Relaxed surfaces of SrBiO3 (P21/c)

Miller indices refer to the conventional cell with roughly a = 5.9 Å, b = 6.1 Å, c = 10.4 Å, beta = 125.0°. A slab's termination, or an adsorbate's site, needn't be the most stable one. Unless it was free, the lattice is the bulk crystal's, which may come from another functional.

A (10-1) slab (8 Bi, 24 O and 8 Sr atoms), relaxed in r2SCAN+rVV10:
40
Lattice="6.1112 0 0 0 8.4622 0 0 0 26.8026" pbc="T T F"
O 5.354 8.357 8.063
O 5.132 4.265 8.304
O 2.898 2.19 8.447
Sr 0.299 2.064 8.658
Bi 3.438 8.456 8.76
Sr 0.326 6.322 8.951
Bi 3.285 4.14 9.126
O 2.915 6.221 9.239
O 1.347 3.974 9.979
O 1.133 0.415 10.336
O 4.12 0.322 10.76
O 3.951 3.889 11.049
O 5.774 6.41 11.277
Sr 2.594 1.972 11.845
Bi 5.973 4.221 11.939
Sr 3.199 6.351 11.935
Bi 5.985 8.442 11.896
O 0.041 1.992 12.54
O 1.653 7.975 13.084
O 1.679 4.754 13.313
O 4.735 7.943 13.489
O 4.708 4.722 13.719
O 3.097 2.242 14.262
Bi 2.917 0.014 14.863
Bi 2.93 4.255 14.907
Sr 0.143 6.346 14.867
Sr 5.649 2.263 14.958
O 2.719 6.287 15.526
O 0.895 0.346 15.753
O 1.064 3.913 16.043
O 4.188 3.82 16.467
O 4.403 0.261 16.823
O 5.97 6.476 17.563
Bi 0.229 0.095 17.676
Sr 3.381 6.375 17.852
Bi 0.382 4.241 18.043
Sr 3.354 2.171 18.144
O 5.954 2.045 18.356
O 2.077 8.432 18.499
O 2.299 4.34 18.739

A (010) slab (8 Bi, 24 O and 8 Sr atoms), relaxed in r2SCAN+rVV10:
40
Lattice="5.9254 0 0 -0.0106 8.4622 0 0 0 27.189" pbc="T T F"
O 1.943 0.176 8.143
O 2.163 4.071 8.095
Sr 2.987 6.3 8.714
Bi 0.273 4.202 8.85
O 5.619 2.038 9.006
Sr 3.149 2.111 9.145
Bi 0.239 0.033 9.187
O 0.599 6.418 9.31
O 4.241 8.125 9.789
O 3.988 4.87 10.487
O 1.01 3.985 10.859
O 0.862 0.246 11.132
O 3.356 2.219 11.681
Sr 5.735 6.272 11.774
Bi 2.83 4.248 12.052
Bi 2.817 8.421 12.125
Sr 5.827 2.228 12.252
O 2.209 6.226 12.498
O 4.647 4.561 13.285
O 4.641 7.856 13.519
O 1.684 3.625 13.67
O 1.69 0.329 13.904
O 5.177 1.995 14.691
Sr 2.859 6.459 14.937
Bi 5.798 0.017 15.137
Bi 5.785 4.19 15.064
Sr 2.777 2.041 15.415
O 0.388 6.45 15.508
O 3.819 4.477 16.057
O 3.967 8.216 16.33
O 1.03 0.638 16.702
O 1.284 3.894 17.4
O 3.567 2.187 17.879
Bi 3.196 4.264 18.002
Sr 0.181 6.342 18.044
O 2.651 6.269 18.183
Bi 3.23 8.433 18.339
Sr 0.03 2.069 18.475
O 4.9 4.407 19.046
O 5.12 8.302 19.094

A (001) slab (8 Bi, 24 O and 8 Sr atoms), relaxed in r2SCAN+rVV10 with the first 20 atoms held:
40
Lattice="5.9254 0 0 0 6.1112 0 0 0 30.8086" pbc="T T F"
O 3.593 2.801 11.931
Sr 2.887 0.311 12.04
Sr 0.092 3.366 12.03
O 5.311 5.857 12.138
O 1.122 1.745 13.654
O 1.715 4.934 13.705
Bi 0.011 0 14.15
Bi 2.973 3.056 14.15
O 4.231 1.177 14.595
O 4.825 4.367 14.646
O 0.635 0.254 16.162
Sr 5.855 2.745 16.271
Sr 3.06 5.8 16.261
O 2.354 3.31 16.369
O 4.09 1.311 17.885
O 4.684 4.233 17.936
Bi 0.016 0 18.381
Bi 2.979 3.056 18.381
O 1.274 1.879 18.826
O 1.867 4.8 18.878
O 0.559 0.258 7.744
O 2.508 3.323 7.859
Sr 0.177 2.672 7.989
Sr 2.864 5.769 7.993
O 4.109 1.284 9.369
O 4.813 4.168 9.451
Bi 0.018 6.092 9.844
Bi 3.046 3.056 9.875
O 1.269 1.967 10.261
O 2.01 4.889 10.273
Sr 2.901 0.287 20.549
O 3.526 2.855 20.549
O 5.311 5.841 20.48
Sr 0.123 3.299 20.575
O 1.26 1.568 22.044
O 1.647 4.808 22.041
Bi 5.901 6.088 22.435
Bi 3.099 3.093 22.67
O 4.265 1.164 22.796
O 4.906 4.294 22.837

A (001) slab (8 Bi, 24 O and 8 Sr atoms), relaxed in r2SCAN+rVV10:
40
Lattice="5.9254 0 0 0 6.1112 0 0 0 32.3143" pbc="T T F"
O 2.27 3.238 7.932
Sr 5.903 2.725 8.186
O 4.229 1.395 9.54
O 4.76 4.183 9.649
Bi 2.934 3.088 9.835
Bi 0.038 6.035 9.847
O 1.242 1.825 10.316
O 1.716 4.699 10.555
Sr 2.935 0.322 11.863
O 3.497 2.848 11.887
O 5.4 5.921 11.901
Sr 0.026 3.314 11.955
O 1.149 1.775 13.572
O 1.797 4.997 13.655
Bi 0.067 0.02 14.031
Bi 2.963 3.071 14.022
O 4.265 1.169 14.417
O 4.893 4.374 14.441
O 0.635 0.29 16.04
Sr 3.059 5.826 16.127
Sr 5.856 2.771 16.187
O 2.354 3.346 16.274
O 4.022 1.318 17.873
O 4.65 4.224 17.898
Bi 0.026 0.016 18.293
Bi 2.923 3.076 18.283
O 1.192 1.941 18.66
O 1.84 4.83 18.742
Sr 2.963 0.259 20.359
O 3.514 2.866 20.414
O 5.418 5.904 20.428
Sr 0.054 3.377 20.451
O 1.273 1.644 21.76
O 1.747 4.881 21.999
Bi 0.056 0.033 22.479
Bi 2.951 2.98 22.468
O 4.155 1.128 22.666
O 4.685 4.45 22.774
Sr 3.011 5.781 24.128
O 0.719 0.182 24.382
